Relaxed crystal structures

MgAl2S4 (I-4), relaxed in r2SCAN+rVV10:
{"group": "I-4", "cell": {"a": 5.491, "c": 10.12}, "sites": [["Mg", "2a", 0, 0, 0], ["Al", "2b", 0, 0, 0.5], ["Al", "2c", 0, 0.5, 0.25], ["S", "8g", 0.2603, 0.2695, 0.1316]]}

AlSBr (Pnma), relaxed in r2SCAN+rVV10:
{"group": "Pnma", "cell": {"a": 15.663, "b": 3.689, "c": 5.281}, "sites": [["Al", "4c", 0.3126, 0.25, 0.4574], ["S", "4c", 0.1909, 0.25, 0.2158], ["Br", "4c", 0.4333, 0.25, 0.23]]}

AlSI (Pca21), relaxed in r2SCAN+rVV10:
{"group": "Pca2_1", "cell": {"a": 6.512, "b": 9.366, "c": 6.048}, "sites": [["Al", "4a", 0.0875, 0.1109, 0], ["S", "4a", 0.0815, 0.0877, 0.3775], ["I", "4a", 0.9707, 0.3493, 0.8814]]}

CaAl2S4 (I-4), relaxed in r2SCAN+rVV10:
{"group": "I-4", "cell": {"a": 6.286, "c": 7.965}, "sites": [["Ca", "2a", 0, 0, 0], ["Al", "2b", 0, 0, 0.5], ["Al", "2c", 0, 0.5, 0.25], ["S", "8g", 0.272, 0.3022, 0.1511]]}

PbAl2S4 (I-4), relaxed in r2SCAN+rVV10:
{"group": "I-4", "cell": {"a": 6.413, "c": 8.051}, "sites": [["Pb", "2a", 0, 0, 0], ["Al", "2b", 0, 0, 0.5], ["Al", "2c", 0, 0.5, 0.25], ["S", "8g", 0.2743, 0.3135, 0.1542]]}

BaAl2S4 (I422), relaxed in r2SCAN:
{"group": "I422", "cell": {"a": 7.817, "c": 5.899}, "sites": [["Ba", "2a", 0, 0, 0], ["Al", "4c", 0, 0.5, 0], ["S", "8j", 0.155, 0.655, 0.25]]}

SrAl2S4 (I422), relaxed in r2SCAN+rVV10:
{"group": "I422", "cell": {"a": 7.433, "c": 5.88}, "sites": [["Sr", "2a", 0, 0, 0], ["Al", "4c", 0, 0.5, 0], ["S", "8j", 0.163, 0.663, 0.25]]}
